Relaxed structures: P-3m1 MgAl2C2(0001) on Pm-3m SrZrO3(100)

5 cells of MgAl2C2(0001) on 3 of SrZrO3(100), with [1-100] along [011]; the film is strained by +4.3% and +0.4% in the plane and −0.9% along its normal. The learned potential PET-MAD placed the film on the substrate, for up to three pairs of terminations. DFT then relaxed up to 6 Å on each side of the interface, with the rest of the substrate held and the rest of the film rigid, and the same atoms of each slab alone.

The interface (40 Al, 40 C, 20 Mg, 45 O, 15 Sr and 15 Zr atoms), relaxed in r2SCAN+rVV10:
175
Lattice="4.1398 4.1398 0 -8.2797 4.1398 0 0 0 56" pbc="T T F"
O -2.088 2.053 7.05
O 2.052 2.053 7.05
O -2.088 6.193 7.05
Sr -8.268 4.151 7.361
Sr -4.128 4.151 7.361
Sr 0.012 4.151 7.361
Zr -2.071 2.069 9.076
O -0.002 2.063 9.133
Zr 2.069 2.069 9.076
O -6.213 4.137 9.132
O -2.073 4.137 9.132
O 2.067 4.137 9.132
O -4.142 6.203 9.133
Zr -2.071 6.209 9.076
O -0.003 6.203 9.133
O -2.07 2.069 11.207
O 2.069 2.069 11.207
O -2.07 6.209 11.207
Sr -4.14 4.137 11.268
Sr 0 4.137 11.268
Sr -4.14 8.277 11.268
O -4.14 2.07 13.263
Zr -2.07 2.07 13.263
O 0 2.07 13.263
Zr 2.07 2.07 13.263
O -6.21 4.14 13.263
O -2.07 4.14 13.263
O 2.07 4.14 13.263
O -4.14 6.21 13.263
Zr -2.07 6.21 13.263
Sr 0 0 15.333
O -2.07 2.07 15.333
O 2.07 2.07 15.333
Sr -4.14 4.14 15.333
Sr 0 4.14 15.333
O -2.07 6.21 15.333
O -4.14 2.07 17.403
Zr -2.07 2.07 17.403
O 0 2.07 17.403
Zr 2.07 2.07 17.403
O -6.21 4.14 17.403
O -2.07 4.14 17.403
O 2.07 4.14 17.403
O -4.14 6.21 17.403
Zr -2.07 6.21 17.403
Sr 0 0 19.473
O -2.07 2.07 19.473
O 2.07 2.07 19.473
Sr -4.14 4.14 19.473
Sr 0 4.14 19.473
O -2.07 6.21 19.473
O -2.473 4.093 21.443
O 2.247 4.182 21.369
O -0.051 5.813 21.441
O -4.097 6.418 21.358
Zr -2.136 2.071 21.533
Zr 2.133 2.132 21.541
Zr -2.071 6.147 21.532
O 0.006 2.213 21.71
O -6.051 4.149 21.713
Sr 0.054 0.055 23.237
O -2.454 2.025 23.63
O -2.12 5.831 23.631
O -5.805 6.604 23.583
Sr -4.069 4.107 23.738
Sr -0.03 4.216 23.728
O 0.007 1.901 24.918
O -6.389 4.148 24.927
Zr 2.019 2.022 25.514
Zr -1.845 1.94 25.619
Zr -2.204 6.431 25.62
O 1.605 4.09 25.77
O -4.193 5.744 25.776
O -4.32 2.33 25.914
O -1.814 3.965 25.914
Al 1.553 4.14 27.671
Al -4.144 5.695 27.675
Al -4.59 2.489 27.756
Al -1.654 3.692 27.756
Al 0.736 0.738 27.89
C -1.17 1.51 27.921
C -2.635 7.111 27.93
C 2.164 2.168 27.97
C -3.524 3.963 28.498
C -0.179 4.759 28.496
Mg -2.993 1.954 29.806
Mg 0.162 2.873 29.793
Mg -5.412 4.3 29.794
Mg -2.189 5.292 29.805
Mg -4.83 7.586 29.92
C 0.724 0.724 31.342
C -1.723 3.211 31.41
C 1.589 4.036 31.381
C -4.246 5.73 31.382
C -0.93 6.558 31.41
Al -1.169 1.309 31.843
Al 2.108 2.11 31.84
Al -3.642 3.8 31.819
Al -0.342 4.639 31.819
Al -2.832 7.112 31.844
Al 0.736 0.737 33.543
Al -1.748 3.221 33.543
Al 1.564 4.049 33.543
Al -4.232 5.705 33.543
Al -0.92 6.533 33.543
C -1.181 1.304 33.995
C 2.131 2.131 33.995
C -3.665 3.787 33.995
C -0.353 4.615 33.995
C -2.837 7.099 33.995
Mg -3.127 1.841 35.547
Mg 0.185 2.669 35.547
Mg 3.496 3.497 35.547
Mg -5.611 4.325 35.547
Mg -2.299 5.153 35.547
C 0.723 0.725 37.098
C -1.761 3.209 37.098
C 1.551 4.037 37.098
C -4.245 5.693 37.098
C -0.933 6.521 37.098
Al -1.194 1.291 37.55
Al 2.117 2.119 37.55
Al -3.678 3.775 37.55
Al -0.367 4.603 37.55
Al -2.85 7.087 37.55
Al 0.736 0.737 39.254
Al -1.748 3.221 39.254
Al 1.564 4.049 39.254
Al -4.232 5.705 39.254
Al -0.92 6.533 39.254
C -1.181 1.304 39.706
C 2.131 2.131 39.706
C -3.665 3.787 39.706
C -0.353 4.615 39.706
C -2.837 7.099 39.706
Mg -3.127 1.841 41.257
Mg 0.185 2.669 41.257
Mg 3.496 3.497 41.257
Mg -5.611 4.325 41.257
Mg -2.299 5.153 41.257
C 0.723 0.725 42.809
C -1.761 3.209 42.809
C 1.551 4.037 42.809
C -4.245 5.693 42.809
C -0.933 6.521 42.809
Al -1.194 1.291 43.261
Al 2.117 2.119 43.261
Al -3.678 3.775 43.261
Al -0.367 4.603 43.261
Al -2.85 7.087 43.261
Al 0.718 0.72 44.971
Al -1.766 3.204 44.971
Al 1.546 4.031 44.971
Al -4.25 5.687 44.971
Al -0.938 6.515 44.971
C -1.2 1.287 45.42
C 2.112 2.115 45.42
C -3.684 3.771 45.42
C -0.372 4.599 45.42
C -2.856 7.083 45.42
Mg -3.19 1.784 46.975
Mg 0.121 2.611 46.975
Mg 3.433 3.439 46.975
Mg -5.674 4.267 46.975
Mg -2.362 5.095 46.975
C 0.617 0.626 48.574
C -1.867 3.11 48.574
C 1.445 3.937 48.574
C -4.351 5.593 48.574
C -1.039 6.421 48.574
Al -1.304 1.187 48.982
Al 2.008 2.015 48.982
Al -3.788 3.67 48.982
Al -0.476 4.498 48.982
Al -2.96 6.982 48.982

The strained slab of P-3m1 MgAl2C2(0001) alone (40 Al, 40 C and 20 Mg atoms), relaxed in r2SCAN+rVV10:
100
Lattice="4.1398 4.1398 0 -8.2797 4.1398 0 0 0 34.56" pbc="T T F"
Al 0.849 0.85 6.71
Al -4.947 2.506 6.71
Al -1.635 3.333 6.71
Al 1.677 4.162 6.71
Al -4.119 5.817 6.71
C -1.071 1.413 7.108
C 2.24 2.241 7.108
C -3.555 3.897 7.108
C -0.244 4.725 7.108
C -2.728 7.209 7.108
Mg -3.064 1.904 8.696
Mg 0.248 2.732 8.696
Mg 3.56 3.56 8.696
Mg -5.548 4.388 8.696
Mg -2.236 5.216 8.696
C -1.746 3.22 10.263
C 1.565 4.048 10.263
C -7.542 4.876 10.263
C -4.23 5.704 10.263
C -0.919 6.532 10.263
Al -1.177 1.306 10.71
Al 2.135 2.134 10.71
Al -3.661 3.79 10.71
Al -0.349 4.618 10.71
Al -2.833 7.102 10.71
Al -1.748 3.219 12.42
Al 1.564 4.047 12.42
Al -7.544 4.875 12.42
Al -4.232 5.702 12.42
Al -0.92 6.53 12.42
C -1.181 1.301 12.872
C -3.665 3.785 12.872
C -0.353 4.613 12.872
C -6.149 6.269 12.872
C -2.837 7.097 12.872
Mg -3.127 1.839 14.424
Mg 0.185 2.667 14.424
Mg -5.611 4.323 14.424
Mg -2.299 5.151 14.424
Mg -4.783 7.635 14.424
C 0.723 0.723 15.975
C -1.761 3.207 15.975
C 1.551 4.035 15.975
C -4.245 5.691 15.975
C -0.933 6.519 15.975
Al -1.194 1.289 16.427
Al 2.117 2.117 16.427
Al -3.678 3.773 16.427
Al -0.366 4.601 16.427
Al -2.85 7.085 16.427
Al -1.748 3.219 18.131
Al 1.564 4.047 18.131
Al -7.544 4.875 18.131
Al -4.232 5.702 18.131
Al -0.92 6.53 18.131
C -1.181 1.301 18.583
C -3.665 3.785 18.583
C -0.353 4.613 18.583
C -6.149 6.269 18.583
C -2.837 7.097 18.583
Mg -3.127 1.839 20.134
Mg 0.185 2.667 20.134
Mg -5.611 4.323 20.134
Mg -2.299 5.151 20.134
Mg -4.783 7.635 20.134
C 0.723 0.723 21.686
C -1.761 3.207 21.686
C 1.551 4.035 21.686
C -4.245 5.691 21.686
C -0.933 6.519 21.686
Al -1.194 1.289 22.138
Al 2.117 2.117 22.138
Al -3.678 3.773 22.138
Al -0.366 4.601 22.138
Al -2.85 7.085 22.138
Al 0.718 0.717 23.848
Al -1.766 3.201 23.848
Al 1.546 4.029 23.848
Al -4.25 5.685 23.848
Al -0.938 6.513 23.848
C -1.2 1.285 24.297
C 2.112 2.113 24.297
C -3.683 3.769 24.297
C -0.372 4.597 24.297
C -2.855 7.081 24.297
Mg -3.19 1.781 25.852
Mg 0.122 2.609 25.852
Mg 3.433 3.437 25.852
Mg -5.674 4.265 25.852
Mg -2.362 5.093 25.852
C 0.617 0.623 27.451
C -1.867 3.107 27.451
C 1.445 3.935 27.451
C -4.351 5.591 27.451
C -1.039 6.419 27.451
Al -1.304 1.184 27.859
Al 2.008 2.012 27.859
Al -3.788 3.668 27.859
Al -0.476 4.496 27.859
Al -2.96 6.98 27.859

The interface (40 Al, 40 C, 20 Mg, 45 O, 15 Sr and 15 Zr atoms), relaxed in r2SCAN+rVV10:
175
Lattice="4.1398 4.1398 0 -8.2797 4.1398 0 0 0 56" pbc="T T F"
Zr -2.072 2.065 7.123
O 0.002 2.064 7.136
O -6.204 4.136 7.136
O -2.064 4.136 7.136
O 2.075 4.136 7.136
Zr -6.212 6.205 7.123
O -4.138 6.204 7.136
Zr -2.072 6.205 7.123
O 0.002 6.204 7.136
Sr -4.148 4.134 8.957
Sr -0.008 4.134 8.957
Sr 4.132 4.134 8.957
O -2.065 2.068 9.076
O -6.205 6.208 9.076
O -2.065 6.208 9.076
O -4.136 2.07 11.163
Zr -2.069 2.069 11.168
O 0.004 2.07 11.163
O -6.196 4.139 11.165
O -2.056 4.139 11.165
O 2.084 4.139 11.165
Zr -6.209 6.209 11.168
O -4.136 6.21 11.163
Zr -2.069 6.209 11.168
Sr 0 0 13.214
O -2.07 2.07 13.214
O 2.07 2.07 13.214
Sr -4.14 4.14 13.214
Sr 0 4.14 13.214
O -2.07 6.21 13.214
O -4.14 2.07 15.284
Zr -2.07 2.07 15.284
O 0 2.07 15.284
Zr 2.07 2.07 15.284
O -6.21 4.14 15.284
O -2.07 4.14 15.284
O 2.07 4.14 15.284
O -4.14 6.21 15.284
Zr -2.07 6.21 15.284
Sr 0 0 17.354
O -2.07 2.07 17.354
O 2.07 2.07 17.354
Sr -4.14 4.14 17.354
Sr 0 4.14 17.354
O -2.07 6.21 17.354
O -4.14 2.07 19.424
Zr -2.07 2.07 19.424
O 0 2.07 19.424
Zr 2.07 2.07 19.424
O -6.21 4.14 19.424
O -2.07 4.14 19.424
O 2.07 4.14 19.424
O -4.14 6.21 19.424
Zr -2.07 6.21 19.424
Sr -0.007 0.016 21.419
Sr 0.018 4.15 21.417
O -1.914 6.34 21.418
O -1.948 1.859 21.53
O 1.87 2.205 21.529
Sr -4.211 4.068 21.476
O -2.085 4.12 23.231
O -4.153 6.244 23.226
O -6.22 4.134 23.421
O -0.006 6.149 23.44
Zr -2.111 6.166 23.432
Zr -2.075 2.037 23.636
Zr 2.045 2.064 23.632
O -0.004 2.028 23.881
O 2.036 4.13 23.899
Sr -4.241 4.029 25.184
Sr -0.268 4.222 25.376
Sr -4.053 8.005 25.377
O -2.071 6.208 25.513
O -2.312 2.627 25.628
O -5.646 5.954 25.625
Al -1.918 6.354 27.404
Al -2.573 2.906 27.491
Al -5.365 5.696 27.49
C -4.631 3.64 27.864
C -1.312 4.433 28.058
C -3.839 6.959 28.059
Al -0.299 0.586 28.2
Al 0.595 3.832 28.199
C -2.195 1.103 28.343
C 1.112 1.936 28.344
Mg -3.3 4.971 29.443
Mg -6.435 4.033 29.622
Mg -0.097 5.976 29.62
Mg -1.062 2.487 29.892
Mg 2.497 3.066 29.891
C -2.006 6.264 31.243
C -0.425 0.405 31.307
C -2.861 2.921 31.288
C 0.416 3.704 31.307
C -5.348 5.408 31.288
Al 0.978 1.783 31.73
Al -4.75 3.519 31.747
Al -1.475 4.357 31.728
Al 1.793 5.107 31.729
Al -3.912 6.795 31.728
Al -0.39 0.428 33.444
Al -2.874 2.912 33.444
Al 0.438 3.74 33.444
Al -5.358 5.396 33.444
Al -2.046 6.224 33.444
C 1.005 1.822 33.897
C -4.791 3.478 33.897
C -1.479 4.306 33.897
C 1.833 5.134 33.897
C -3.963 6.79 33.897
Mg -0.941 2.36 35.448
Mg 2.37 3.188 35.448
Mg -6.737 4.016 35.448
Mg -3.425 4.844 35.448
Mg -0.113 5.672 35.448
C -0.403 0.416 37
C -2.887 2.9 37
C 0.425 3.728 37
C -5.371 5.384 37
C -2.059 6.212 37
Al 0.991 1.81 37.452
Al -4.804 3.466 37.452
Al -1.492 4.294 37.452
Al 1.819 5.122 37.452
Al -3.976 6.778 37.452
Al -0.39 0.428 39.155
Al -2.874 2.912 39.155
Al 0.438 3.74 39.155
Al -5.358 5.396 39.155
Al -2.046 6.224 39.155
C 1.005 1.822 39.607
C -4.791 3.478 39.607
C -1.479 4.306 39.607
C 1.833 5.134 39.607
C -3.963 6.79 39.607
Mg -0.941 2.36 41.159
Mg 2.37 3.188 41.159
Mg -6.737 4.016 41.159
Mg -3.425 4.844 41.159
Mg -0.113 5.672 41.159
C -0.403 0.416 42.71
C -2.887 2.9 42.71
C 0.425 3.728 42.71
C -5.371 5.384 42.71
C -2.059 6.212 42.71
Al 0.991 1.81 43.162
Al -4.804 3.466 43.162
Al -1.492 4.294 43.162
Al 1.819 5.122 43.162
Al -3.976 6.778 43.162
Al -0.408 0.41 44.873
Al -2.892 2.894 44.873
Al 0.42 3.722 44.873
Al -5.376 5.378 44.873
Al -2.064 6.206 44.873
C 0.986 1.806 45.321
C -4.809 3.462 45.321
C -1.498 4.29 45.321
C 1.814 5.118 45.321
C -3.981 6.774 45.321
Mg -1.004 2.302 46.877
Mg 2.307 3.13 46.877
Mg -6.8 3.958 46.877
Mg -3.488 4.786 46.877
Mg -0.177 5.614 46.877
C -0.509 0.317 48.476
C -2.993 2.8 48.476
C 0.319 3.628 48.476
C -5.477 5.284 48.476
C -2.165 6.112 48.476
Al 0.882 1.705 48.883
Al -4.914 3.361 48.883
Al -1.602 4.189 48.883
Al 1.71 5.017 48.883
Al -4.086 6.673 48.883
